Relaxed structures from a DFT study of interstitial C at the C core of the basal 30° Shockley partial in SiC (P63mc)

They can include metastable forms and reference structures, such as a clean host or a free molecule. Learned potentials proposed many of the starting structures, and made any amorphous part.

The defect in the dipole's cell (C449Si448, charge -2), relaxed in r2SCAN:
897
Lattice="19.1785 -20.1684 -0.681 18.2296 20.1684 0.7312 0 0 12.3107" pbc="T T T"
Si 11.843 0.307 0.034
Si 20.819 -2.199 0.132
C 15.408 -0.328 0.082
C 17.263 -17.957 0.19
Si 20.832 -17.334 0.192
C 20.882 -15.442 0.247
C 20.899 -5.354 0.241
Si 19.105 -4.727 0.228
C 19.057 -2.834 0.157
C 24.435 -2.801 0.185
Si 15.486 -2.212 0.189
Si 26.209 -2.139 0.197
C 15.549 -15.433 0.285
Si 19.112 -14.809 0.258
C 19.138 -12.913 0.29
C 24.501 -12.93 0.31
Si 15.583 -12.285 0.324
Si 20.926 -12.291 0.29
C 15.591 -10.402 0.324
C 20.931 -10.398 0.301
Si 17.368 -9.769 0.301
Si 22.715 -9.765 0.322
C 17.361 -7.878 0.283
C 22.707 -7.862 0.316
Si 15.58 -7.255 0.298
Si 20.919 -7.245 0.283
C 15.562 -5.373 0.271
Si 13.778 -4.744 0.311
Si 24.475 -4.699 0.277
C 13.741 -2.861 0.27
C 10.216 -0.506 0.322
C 13.804 -12.902 0.364
C 10.257 -10.389 0.429
C 26.288 -10.409 0.382
Si 12.036 -9.767 0.376
Si 28.073 -9.777 0.448
C 12.033 -7.888 0.357
Si 10.253 -7.272 0.419
Si 26.286 -7.217 0.391
C 10.249 -5.404 0.428
C 26.281 -5.302 0.358
Si 10.24 -2.307 0.428
C 28.067 -7.859 0.476
Si 8.473 -4.78 0.508
Si 29.894 -4.702 0.543
C 31.671 -5.352 0.596
C 8.471 -2.919 0.563
C 29.938 -2.803 0.603
C 3.213 -2.846 0.667
Si 4.997 -2.22 0.652
Si 31.751 -2.193 0.689
C 5.062 -0.328 0.749
Si 8.612 0.216 0.729
C 31.877 -0.297 0.836
Si 3.321 0.312 0.774
Si 35.416 0.321 0.837
Si 30.141 0.344 0.91
C 3.416 2.202 0.867
Si 7.064 2.778 0.914
C 8.827 2.079 0.977
C 30.201 2.243 1.025
Si 33.736 2.846 0.96
C 7.089 4.678 0.988
Si 5.311 5.33 0.957
Si 7.118 7.846 1.032
Si 28.48 2.973 1.142
Si 10.688 5.257 1.085
Si 32.016 5.377 1.069
C 10.693 7.202 1.12
C 28.491 4.828 1.164
Si 26.711 5.422 1.241
C 26.709 7.299 1.233
Si 12.469 7.843 1.207
Si 28.488 7.909 1.174
C 12.465 9.752 1.216
Si 24.927 10.402 1.23
C 24.928 12.28 1.226
Si 12.471 12.919 1.248
C 25.003 2.252 1.316
C 12.515 4.71 1.278
C 23.186 4.753 1.323
Si 16.079 5.348 1.331
Si 21.406 5.373 1.344
C 16.056 7.248 1.286
C 21.386 7.265 1.311
Si 17.828 7.875 1.306
Si 23.155 7.898 1.286
C 17.819 9.766 1.294
C 23.15 9.776 1.268
Si 14.247 10.386 1.262
Si 19.596 10.399 1.294
C 14.252 12.29 1.283
C 19.602 12.292 1.302
Si 17.827 12.915 1.31
Si 23.158 12.91 1.273
C 17.849 14.804 1.34
C 23.17 14.788 1.304
Si 16.079 15.437 1.339
Si 21.409 15.432 1.339
Si 25.076 0.352 1.437
C 14.382 2.194 1.44
C 19.718 2.216 1.429
Si 12.568 2.813 1.383
Si 17.926 2.836 1.428
Si 23.227 2.865 1.372
C 17.873 4.727 1.361
C 16.127 17.333 1.4
Si 17.918 17.964 1.417
C 23.348 -0.298 1.526
Si 19.813 0.32 1.533
C 17.993 19.859 1.494
C 18.07 -0.321 1.573
Si 14.479 0.296 1.609
C 19.922 -17.959 1.717
Si 18.162 -17.328 1.737
C 16.399 -2.846 1.729
C 21.734 -2.823 1.694
Si 18.151 -2.208 1.684
Si 23.503 -2.183 1.688
C 12.742 -0.358 1.703
C 18.21 -15.438 1.792
Si 16.444 -14.804 1.823
Si 21.793 -14.817 1.794
C 21.817 -12.916 1.826
Si 18.251 -12.289 1.833
Si 23.609 -12.299 1.846
C 18.259 -10.401 1.838
Si 20.039 -9.768 1.837
C 14.697 -7.883 1.847
C 20.031 -7.872 1.823
Si 18.248 -7.251 1.815
C 18.228 -5.365 1.779
C 23.584 -5.336 1.818
Si 16.441 -4.735 1.791
Si 21.784 -4.719 1.774
C 27.207 -2.723 1.816
Si 12.843 -2.221 1.813
C 16.469 -12.911 1.854
Si 12.923 -12.272 1.914
C 12.927 -10.396 1.906
C 23.61 -10.399 1.867
Si 14.703 -9.769 1.867
Si 25.396 -9.767 1.911
C 25.388 -7.851 1.919
Si 12.916 -7.264 1.884
Si 23.599 -7.233 1.86
C 12.903 -5.388 1.869
Si 27.191 -4.658 1.903
Si 9.365 -9.77 1.976
C 9.362 -7.897 1.964
Si 7.588 -7.275 2.027
Si 28.965 -7.229 2.033
Si 11.124 -4.764 1.959
C 11.093 -2.875 1.989
C 7.591 -5.407 2.055
C 28.975 -5.32 2.05
Si 5.832 -4.752 2.111
Si 7.64 -2.258 2.14
Si 29.051 -2.161 2.143
Si 32.579 -4.724 2.159
C 5.855 -2.866 2.173
C 32.628 -2.826 2.227
Si 2.343 -2.208 2.217
Si 34.427 -2.202 2.266
C 7.721 -0.38 2.273
C 2.408 -0.314 2.292
Si 0.66 0.319 2.314
Si 5.982 0.287 2.302
Si 27.636 0.55 2.347
C 34.514 -0.306 2.364
Si 32.758 0.329 2.401
C 6.112 2.177 2.432
Si 4.342 2.819 2.422
C 29.274 -0.294 2.454
C 32.841 2.22 2.495
C 4.389 4.714 2.482
Si 8.007 5.293 2.546
Si 9.78 2.706 2.578
Si 31.091 2.862 2.566
C 9.794 4.633 2.614
C 31.123 4.751 2.614
C 8.009 7.214 2.58
Si 9.797 7.835 2.643
C 27.622 2.369 2.705
Si 29.369 5.421 2.695
C 29.376 7.297 2.704
C 9.787 9.751 2.677
Si 11.568 10.386 2.744
Si 25.854 2.919 2.825
C 25.829 4.792 2.799
Si 13.399 5.339 2.806
Si 24.056 5.398 2.846
C 13.383 7.241 2.767
C 24.045 7.282 2.823
Si 15.156 7.867 2.813
Si 20.494 7.884 2.848
Si 25.818 7.906 2.779
C 15.147 9.762 2.808
C 20.487 9.77 2.832
C 25.816 9.778 2.761
Si 16.925 10.394 2.83
Si 22.262 10.403 2.812
C 11.569 12.299 2.772
C 16.931 12.292 2.844
C 22.266 12.289 2.814
Si 15.151 12.913 2.831
Si 20.495 12.915 2.841
C 11.619 2.137 2.898
C 22.364 2.23 2.931
C 15.202 4.719 2.874
C 20.533 4.737 2.895
Si 18.749 5.361 2.892
C 18.725 7.256 2.852
C 15.176 14.807 2.862
C 20.513 14.8 2.872
Si 18.747 15.436 2.889
C 18.788 17.329 2.946
C 26.058 -0.248 2.991
Si 22.452 0.335 3.046
C 17.061 2.209 2.982
Si 15.258 2.825 2.957
Si 20.583 2.848 2.953
C 15.439 -0.333 3.14
C 20.71 -0.312 3.092
Si 17.168 0.312 3.094
C 19.057 -2.835 3.237
Si 20.818 -2.199 3.212
C 17.262 -17.956 3.266
Si 20.83 -17.332 3.267
C 20.882 -15.441 3.323
Si 19.111 -14.809 3.335
C 15.569 -5.379 3.346
C 20.899 -5.355 3.32
Si 19.106 -4.728 3.307
C 13.76 -2.874 3.336
C 24.451 -2.789 3.261
Si 15.501 -2.219 3.26
Si 26.237 -2.119 3.28
Si 11.808 0.248 3.256
C 15.549 -15.433 3.362
C 13.805 -12.902 3.442
C 19.138 -12.913 3.367
C 24.499 -12.926 3.389
Si 15.584 -12.286 3.401
Si 20.926 -12.291 3.367
C 15.592 -10.404 3.4
C 20.931 -10.399 3.378
Si 17.369 -9.771 3.378
Si 22.716 -9.767 3.399
C 12.034 -7.895 3.435
C 17.364 -7.88 3.36
C 22.706 -7.864 3.394
Si 15.584 -7.259 3.376
Si 20.919 -7.245 3.361
C 26.283 -5.302 3.434
Si 13.788 -4.755 3.385
Si 24.48 -4.692 3.355
C 10.256 -10.389 3.507
C 26.288 -10.407 3.459
Si 12.037 -9.772 3.453
Si 28.072 -9.775 3.525
Si 10.252 -7.287 3.491
Si 26.286 -7.216 3.467
C 10.246 -5.426 3.501
C 28.067 -7.858 3.553
Si 8.476 -4.791 3.591
Si 29.892 -4.703 3.625
Si 10.234 -2.321 3.601
C 31.671 -5.352 3.675
C 8.472 -2.923 3.657
C 3.207 -2.847 3.742
C 29.934 -2.804 3.693
Si 4.987 -2.22 3.727
Si 31.746 -2.188 3.774
C 5.043 -0.328 3.81
Si 3.307 0.312 3.841
C 31.857 -0.294 3.932
Si 8.576 0.254 3.853
Si 35.416 0.322 3.914
C 3.414 2.203 3.942
Si 30.101 0.352 4.005
Si 7.034 2.794 4.007
Si 33.736 2.847 4.037
Si 5.302 5.337 4.037
C 10.217 -0.509 4.141
C 8.81 2.133 4.064
C 30.204 2.241 4.109
C 7.08 4.691 4.068
Si 32.016 5.377 4.147
Si 7.115 7.851 4.112
Si 28.475 2.929 4.229
C 28.486 4.804 4.245
Si 10.7 5.284 4.183
C 10.693 7.207 4.195
C 12.51 4.689 4.332
Si 26.713 5.417 4.32
C 26.71 7.295 4.311
Si 12.474 7.85 4.284
Si 28.487 7.91 4.252
C 12.465 9.755 4.295
C 23.15 9.776 4.346
Si 14.248 10.387 4.34
Si 24.926 10.401 4.308
C 24.927 12.279 4.305
Si 12.471 12.919 4.326
Si 23.157 12.909 4.35
C 25.003 2.261 4.39
Si 12.538 2.791 4.424
Si 23.229 2.866 4.448
C 17.874 4.728 4.44
C 23.186 4.754 4.4
Si 16.081 5.35 4.408
Si 21.407 5.373 4.421
C 16.058 7.249 4.364
C 21.386 7.265 4.389
Si 17.829 7.876 4.384
Si 23.154 7.898 4.363
C 17.82 9.766 4.372
Si 19.597 10.399 4.372
C 14.252 12.291 4.36
C 19.602 12.292 4.38
Si 17.826 12.914 4.388
C 17.849 14.804 4.418
C 23.168 14.788 4.38
Si 16.079 15.437 4.417
Si 21.406 15.431 4.416
Si 25.116 0.369 4.498
C 14.369 2.192 4.496
C 19.719 2.216 4.509
Si 17.928 2.837 4.509
C 16.126 17.332 4.477
Si 17.916 17.964 4.494
C 23.369 -0.289 4.587
Si 19.811 0.32 4.615
C 17.991 19.859 4.572
C 12.853 -0.367 4.733
C 18.066 -0.32 4.656
Si 14.546 0.295 4.655
C 19.92 -17.959 4.793
Si 18.16 -17.328 4.814
C 16.398 -2.845 4.81
C 21.739 -2.821 4.769
Si 18.152 -2.208 4.764
Si 23.508 -2.175 4.761
C 18.21 -15.438 4.869
Si 16.443 -14.804 4.901
Si 21.788 -14.813 4.873
C 16.468 -12.911 4.932
C 21.815 -12.914 4.904
Si 18.25 -12.289 4.911
Si 23.608 -12.298 4.926
C 18.259 -10.401 4.917
C 23.61 -10.398 4.945
Si 14.707 -9.774 4.945
Si 20.039 -9.768 4.915
C 14.707 -7.894 4.924
C 20.031 -7.872 4.901
Si 18.247 -7.252 4.894
Si 23.599 -7.233 4.936
C 12.93 -5.421 4.945
C 18.227 -5.365 4.858
C 23.585 -5.336 4.893
Si 16.44 -4.736 4.87
Si 21.786 -4.717 4.851
C 27.198 -2.733 4.897
Si 12.879 -2.257 4.875
Si 12.923 -12.272 4.992
C 12.928 -10.396 4.985
Si 25.396 -9.766 4.989
C 9.363 -7.894 5.045
C 25.389 -7.85 4.996
Si 12.93 -7.283 4.962
Si 11.154 -4.835 5.022
Si 27.189 -4.661 4.981
C 11.171 -3.009 5.027
Si 9.365 -9.769 5.056
Si 7.587 -7.275 5.106
Si 28.964 -7.23 5.111
C 7.587 -5.407 5.132
C 28.973 -5.324 5.129
Si 5.826 -4.754 5.188
Si 32.581 -4.726 5.236
C 5.836 -2.871 5.247
Si 7.601 -2.249 5.208
Si 29.021 -2.15 5.223
C 32.633 -2.829 5.303
Si 2.343 -2.208 5.295
Si 34.43 -2.202 5.343
C 7.605 -0.361 5.311
C 2.409 -0.314 5.37
C 34.521 -0.306 5.44
Si 0.659 0.318 5.392
Si 5.917 0.298 5.372
C 29.161 -0.263 5.515
Si 32.771 0.331 5.47
C 6.09 2.185 5.513
Si 4.327 2.828 5.502
C 32.845 2.221 5.572
Si 31.095 2.864 5.64
C 4.383 4.72 5.561
Si 8.005 5.3 5.63
Si 9.796 2.728 5.666
C 9.799 4.648 5.693
C 31.125 4.753 5.691
C 8.009 7.218 5.659
Si 9.796 7.84 5.726
C 27.593 2.373 5.779
Si 29.371 5.423 5.764
C 13.379 7.231 5.839
C 29.377 7.298 5.779
C 9.787 9.752 5.755
C 25.816 9.778 5.839
Si 11.569 10.388 5.823
C 10.244 -0.514 5.909
Si 25.839 2.929 5.9
C 15.198 4.716 5.949
C 25.824 4.798 5.879
Si 13.395 5.324 5.881
Si 24.053 5.401 5.924
C 18.726 7.257 5.93
C 24.043 7.284 5.9
Si 15.155 7.864 5.89
Si 20.495 7.885 5.926
Si 25.818 7.906 5.856
C 15.145 9.76 5.885
C 20.487 9.77 5.91
Si 16.925 10.393 5.908
Si 22.262 10.403 5.89
C 11.569 12.299 5.85
C 16.931 12.291 5.921
C 22.266 12.29 5.892
Si 15.151 12.913 5.909
Si 20.494 12.915 5.919
C 15.176 14.806 5.94
C 25.951 -0.285 6.047
C 11.644 2.157 5.958
C 22.369 2.23 6.008
Si 15.242 2.823 6.03
Si 20.587 2.847 6.031
C 20.535 4.737 5.973
Si 18.75 5.361 5.97
C 20.512 14.8 5.95
Si 18.746 15.436 5.967
C 18.787 17.33 6.024
Si 22.464 0.335 6.115
Si 27.591 0.554 6.142
C 17.049 2.208 6.057
C 15.423 -0.329 6.229
C 20.719 -0.312 6.167
Si 11.881 0.266 6.182
Si 17.161 0.312 6.18
C 17.262 -17.956 6.345
Si 20.824 -17.332 6.344
C 19.06 -2.834 6.314
C 24.435 -2.801 6.34
Si 15.499 -2.216 6.343
Si 20.822 -2.199 6.289
C 15.548 -15.433 6.44
C 20.879 -15.44 6.401
Si 19.11 -14.808 6.413
C 19.138 -12.912 6.445
Si 20.925 -12.29 6.445
C 17.363 -7.879 6.439
Si 20.92 -7.245 6.438
C 15.566 -5.376 6.426
C 20.9 -5.354 6.397
Si 19.107 -4.728 6.384
Si 24.474 -4.699 6.433
C 13.753 -2.864 6.424
Si 26.209 -2.139 6.352
C 13.804 -12.902 6.521
C 24.5 -12.928 6.467
Si 15.583 -12.286 6.48
C 15.592 -10.403 6.481
C 20.931 -10.398 6.456
C 26.288 -10.406 6.537
Si 12.036 -9.77 6.532
Si 17.369 -9.77 6.457
Si 22.715 -9.765 6.477
C 12.033 -7.892 6.513
C 22.707 -7.862 6.471
Si 15.583 -7.257 6.454
Si 26.286 -7.216 6.546
C 26.281 -5.302 6.513
Si 13.784 -4.751 6.465
Si 10.252 -2.315 6.496
C 10.257 -10.39 6.586
Si 28.072 -9.775 6.605
C 28.067 -7.858 6.631
Si 10.252 -7.28 6.575
C 10.248 -5.416 6.58
Si 8.478 -4.778 6.657
Si 29.894 -4.702 6.698
C 8.483 -2.906 6.699
C 31.672 -5.352 6.752
C 3.207 -2.847 6.821
C 29.938 -2.803 6.758
Si 4.987 -2.22 6.808
Si 31.751 -2.193 6.845
Si 8.65 0.24 6.768
C 5.037 -0.329 6.895
Si 3.304 0.313 6.926
C 31.877 -0.297 6.992
Si 35.414 0.321 6.993
C 3.404 2.204 7.018
Si 30.141 0.344 7.065
C 8.839 2.109 7.117
Si 7.043 2.779 7.084
Si 33.736 2.847 7.116
C 7.087 4.682 7.144
Si 5.304 5.332 7.116
C 30.201 2.243 7.181
Si 32.016 5.377 7.225
Si 7.115 7.852 7.194
Si 28.48 2.973 7.298
C 28.491 4.828 7.319
Si 10.7 5.292 7.274
C 10.693 7.212 7.273
Si 28.487 7.908 7.33
C 12.505 4.691 7.412
Si 26.711 5.422 7.397
C 16.057 7.247 7.44
C 26.709 7.298 7.389
Si 12.474 7.848 7.361
Si 23.155 7.898 7.442
C 12.465 9.753 7.371
C 17.819 9.766 7.449
C 23.15 9.776 7.424
Si 14.248 10.387 7.418
Si 19.596 10.399 7.45
Si 24.927 10.402 7.386
C 14.252 12.29 7.438
C 24.927 12.28 7.383
Si 12.471 12.919 7.404
Si 23.157 12.91 7.428
C 25.003 2.252 7.472
Si 12.529 2.792 7.516
Si 23.228 2.865 7.528
C 17.872 4.727 7.515
C 23.186 4.753 7.479
Si 16.079 5.348 7.485
Si 21.407 5.373 7.5
C 21.387 7.265 7.467
Si 17.829 7.875 7.461
C 19.602 12.292 7.457
Si 17.826 12.914 7.465
C 17.849 14.804 7.496
C 23.168 14.789 7.459
Si 16.078 15.437 7.495
Si 21.406 15.431 7.494
Si 25.077 0.352 7.593
C 14.356 2.195 7.575
C 19.717 2.216 7.583
Si 17.925 2.836 7.583
C 16.126 17.333 7.556
Si 17.916 17.964 7.574
C 18.07 -0.321 7.729
C 23.349 -0.298 7.683
Si 14.48 0.301 7.734
Si 19.813 0.32 7.69
C 17.99 19.859 7.652
Si 18.152 -2.208 7.841
Si 23.504 -2.183 7.845
C 12.725 -0.34 7.793
C 19.921 -17.959 7.872
Si 18.162 -17.328 7.893
C 18.21 -15.438 7.947
Si 21.79 -14.815 7.95
C 18.227 -5.364 7.935
Si 16.44 -4.734 7.948
Si 21.784 -4.719 7.93
C 16.398 -2.844 7.887
C 21.735 -2.824 7.85
Si 16.444 -14.804 7.979
C 16.468 -12.911 8.01
C 21.815 -12.915 7.981
Si 18.251 -12.289 7.989
Si 23.607 -12.297 8.004
C 18.259 -10.401 7.995
C 23.609 -10.397 8.022
Si 14.702 -9.767 8.022
Si 20.039 -9.768 7.993
C 14.695 -7.88 8.002
C 20.031 -7.872 7.979
Si 12.913 -7.26 8.039
Si 18.247 -7.251 7.971
Si 23.599 -7.233 8.015
C 12.897 -5.381 8.021
C 23.584 -5.336 7.974
C 27.207 -2.723 7.971
Si 12.836 -2.22 7.952
Si 12.923 -12.271 8.07
C 12.927 -10.395 8.063
Si 9.365 -9.768 8.134
Si 25.396 -9.766 8.068
C 9.362 -7.894 8.123
C 25.388 -7.851 8.074
Si 11.118 -4.748 8.097
Si 27.191 -4.658 8.059
C 11.081 -2.843 8.093
Si 7.589 -7.269 8.182
Si 28.965 -7.229 8.189
C 7.594 -5.398 8.206
C 28.975 -5.32 8.206
Si 5.834 -4.748 8.264
Si 32.579 -4.724 8.315
C 5.859 -2.863 8.319
Si 7.645 -2.243 8.277
Si 29.051 -2.161 8.299
C 7.739 -0.368 8.334
C 32.628 -2.826 8.383
Si 2.344 -2.208 8.373
Si 34.428 -2.202 8.422
Si 5.99 0.287 8.42
C 2.408 -0.314 8.45
C 34.514 -0.306 8.521
Si 0.661 0.319 8.472
Si 27.637 0.55 8.503
C 29.274 -0.294 8.61
Si 32.759 0.329 8.557
C 6.085 2.177 8.575
Si 4.327 2.82 8.572
C 4.384 4.716 8.638
C 32.841 2.22 8.651
Si 9.766 2.725 8.745
Si 31.091 2.862 8.722
Si 8.004 5.298 8.713
C 8.009 7.218 8.736
C 9.795 4.647 8.768
C 31.123 4.751 8.77
Si 9.798 7.838 8.809
C 9.787 9.752 8.833
C 27.622 2.369 8.861
Si 29.37 5.421 8.851
C 13.38 7.232 8.915
C 29.376 7.297 8.86
Si 25.818 7.907 8.934
C 25.816 9.779 8.917
Si 11.569 10.386 8.902
C 11.569 12.299 8.927
Si 25.854 2.919 8.981
C 15.199 4.716 9.024
C 25.83 4.792 8.955
Si 13.395 5.327 8.962
Si 18.747 5.36 9.047
Si 24.056 5.398 9.002
C 18.724 7.256 9.007
C 24.045 7.283 8.978
Si 15.154 7.863 8.967
Si 20.494 7.884 9.003
C 15.145 9.759 8.963
C 20.487 9.77 8.987
Si 16.925 10.393 8.986
Si 22.262 10.403 8.967
C 16.931 12.291 8.999
C 22.266 12.289 8.97
Si 15.151 12.913 8.987
Si 20.494 12.915 8.997
C 15.176 14.807 9.018
C 20.513 14.8 9.028
Si 18.747 15.436 9.045
C 26.058 -0.248 9.146
C 11.625 2.159 9.058
C 17.052 2.207 9.129
C 22.363 2.23 9.086
Si 15.247 2.822 9.107
Si 20.582 2.847 9.109
C 20.532 4.737 9.05
C 18.788 17.329 9.102
C 20.708 -0.312 9.248
Si 17.153 0.311 9.243
Si 22.451 0.335 9.202
C 15.413 -0.33 9.283
C 17.263 -17.956 9.423
Si 20.832 -17.334 9.424
C 19.055 -2.834 9.394
C 24.451 -2.789 9.417
Si 15.486 -2.214 9.412
Si 20.817 -2.199 9.368
Si 26.238 -2.119 9.436
Si 11.832 0.272 9.351
C 15.549 -15.433 9.517
C 20.882 -15.442 9.479
Si 19.112 -14.809 9.491
C 19.138 -12.913 9.523
C 24.495 -12.921 9.544
Si 20.926 -12.291 9.523
C 20.931 -10.398 9.534
Si 17.368 -9.769 9.534
C 17.361 -7.877 9.516
C 22.706 -7.864 9.55
Si 15.58 -7.254 9.531
Si 20.919 -7.245 9.517
C 15.561 -5.372 9.501
C 20.898 -5.354 9.476
Si 13.777 -4.744 9.538
Si 19.105 -4.727 9.463
Si 24.481 -4.692 9.51
C 13.739 -2.861 9.483
C 13.805 -12.902 9.598
Si 15.584 -12.285 9.557
C 15.591 -10.401 9.556
C 26.288 -10.408 9.615
Si 12.036 -9.766 9.609
Si 22.715 -9.766 9.555
C 12.032 -7.886 9.59
Si 10.253 -7.269 9.646
Si 26.286 -7.217 9.623
C 26.284 -5.302 9.589
C 10.257 -10.387 9.663
Si 28.072 -9.777 9.683
C 28.067 -7.859 9.708
C 10.248 -5.399 9.652
Si 8.475 -4.77 9.744
Si 10.229 -2.268 9.713
C 31.671 -5.352 9.83
Si 29.893 -4.703 9.781
C 8.471 -2.905 9.802
C 29.934 -2.805 9.849
C 3.214 -2.845 9.895
Si 4.999 -2.221 9.88
Si 31.746 -2.189 9.929
C 10.236 -0.438 9.874
C 5.072 -0.33 9.953
Si 3.326 0.311 9.993
Si 8.585 0.285 9.967
C 31.857 -0.294 10.088
Si 35.418 0.321 10.07
C 3.416 2.201 10.097
C 8.725 2.165 10.127
Si 7.008 2.813 10.141
Si 30.101 0.352 10.16
Si 33.737 2.847 10.193
C 7.069 4.703 10.223
Si 5.3 5.343 10.196
C 30.204 2.241 10.265
Si 32.017 5.377 10.302
C 10.695 7.205 10.349
Si 7.116 7.847 10.275
Si 28.475 2.929 10.385
C 28.486 4.804 10.401
Si 10.689 5.262 10.372
Si 12.47 7.843 10.438
Si 28.487 7.911 10.407
C 12.466 9.752 10.449
C 25.002 2.262 10.546
C 12.516 4.695 10.491
Si 26.713 5.417 10.475
C 16.055 7.246 10.519
C 21.386 7.265 10.544
C 26.71 7.296 10.466
Si 17.827 7.874 10.539
Si 23.155 7.898 10.519
C 17.819 9.765 10.527
C 23.151 9.777 10.501
Si 14.247 10.386 10.496
Si 19.596 10.398 10.528
Si 24.927 10.404 10.463
C 14.253 12.29 10.516
C 19.602 12.292 10.535
C 24.928 12.282 10.459
Si 12.471 12.919 10.482
Si 17.826 12.914 10.543
Si 23.158 12.911 10.504
C 23.171 14.789 10.533
C 14.38 2.191 10.647
Si 12.554 2.801 10.609
Si 23.228 2.866 10.603
C 17.871 4.726 10.593
C 23.186 4.754 10.556
Si 16.076 5.346 10.564
Si 21.406 5.373 10.577
C 17.85 14.804 10.574
Si 16.079 15.437 10.572
Si 21.409 15.433 10.57
C 16.128 17.333 10.633
C 23.369 -0.289 10.742
Si 25.116 0.369 10.653
C 19.714 2.215 10.662
Si 17.921 2.834 10.661
Si 17.919 17.964 10.651
C 17.994 19.859 10.73
C 18.052 -0.32 10.808
Si 14.519 0.293 10.818
Si 19.802 0.32 10.769
C 21.738 -2.821 10.924
Si 18.143 -2.207 10.918
Si 23.508 -2.175 10.916
C 12.832 -0.368 10.882
C 19.925 -17.96 10.95
Si 18.164 -17.33 10.97
C 18.211 -15.439 11.025
Si 21.791 -14.815 11.029
Si 18.245 -7.25 11.049
C 18.223 -5.363 11.013
C 23.585 -5.336 11.048
Si 16.434 -4.732 11.025
Si 21.786 -4.717 11.006
C 16.386 -2.84 10.964
Si 12.859 -2.23 11.033
Si 16.444 -14.804 11.057
C 16.468 -12.911 11.087
C 21.815 -12.914 11.06
Si 12.923 -12.27 11.147
Si 18.251 -12.289 11.067
Si 23.608 -12.298 11.082
C 12.927 -10.393 11.14
C 18.258 -10.401 11.072
C 23.609 -10.397 11.101
Si 14.704 -9.769 11.1
Si 20.039 -9.768 11.07
Si 25.397 -9.767 11.145
C 14.7 -7.885 11.08
C 20.029 -7.871 11.057
Si 12.922 -7.267 11.117
Si 23.6 -7.233 11.091
C 12.914 -5.398 11.1
Si 27.189 -4.662 11.137
C 27.198 -2.733 11.052
Si 9.366 -9.763 11.21
C 9.365 -7.886 11.198
C 25.389 -7.85 11.152
Si 11.138 -4.786 11.18
C 11.133 -2.938 11.192
Si 7.588 -7.271 11.259
Si 28.965 -7.231 11.266
C 7.589 -5.404 11.285
C 28.973 -5.324 11.284
Si 5.829 -4.753 11.343
C 10.235 0.268 11.274
Si 32.581 -4.726 11.392
C 5.842 -2.874 11.403
Si 7.614 -2.243 11.369
Si 29.021 -2.15 11.378
C 32.633 -2.829 11.458
Si 2.351 -2.208 11.45
Si 34.43 -2.202 11.498
C 7.641 -0.371 11.477
C 2.425 -0.314 11.525
Si 0.669 0.317 11.548
Si 5.952 0.293 11.522
C 34.522 -0.306 11.595
Si 32.771 0.331 11.626
C 29.161 -0.263 11.67
C 6.094 2.185 11.662
C 32.845 2.221 11.728
Si 9.847 2.326 11.723
Si 4.335 2.825 11.658
C 4.383 4.718 11.716
Si 31.095 2.865 11.795
C 9.803 4.605 11.845
C 31.125 4.753 11.847
Si 8.041 5.27 11.784
C 8.009 7.21 11.814
C 27.592 2.373 11.934
Si 29.371 5.423 11.919
C 29.377 7.299 11.934
Si 9.796 7.829 11.881
C 9.788 9.749 11.91
C 25.824 4.799 12.034
Si 13.394 5.325 12.043
C 13.379 7.232 11.996
Si 15.152 7.863 12.046
Si 25.819 7.908 12.011
C 15.145 9.759 12.041
C 25.817 9.781 11.993
Si 11.568 10.385 11.978
Si 22.262 10.404 12.045
C 11.569 12.298 12.005
C 22.267 12.29 12.047
Si 25.839 2.93 12.055
C 15.198 4.714 12.107
C 20.534 4.736 12.127
Si 18.748 5.36 12.124
Si 24.053 5.402 12.079
C 18.724 7.256 12.085
C 24.044 7.285 12.056
Si 20.494 7.884 12.081
C 20.487 9.77 12.065
Si 16.924 10.393 12.063
C 16.931 12.29 12.077
Si 15.152 12.912 12.064
Si 20.495 12.916 12.074
C 15.177 14.806 12.095
C 20.515 14.801 12.105
Si 18.748 15.437 12.122
C 25.951 -0.286 12.202
C 11.752 2.203 12.179
C 17.051 2.207 12.213
C 22.367 2.23 12.163
Si 15.243 2.818 12.19
Si 20.584 2.847 12.185
C 18.792 17.33 12.179
C 20.715 -0.312 12.32
Si 17.149 0.312 12.338
Si 22.462 0.335 12.269
Si 27.591 0.555 12.297
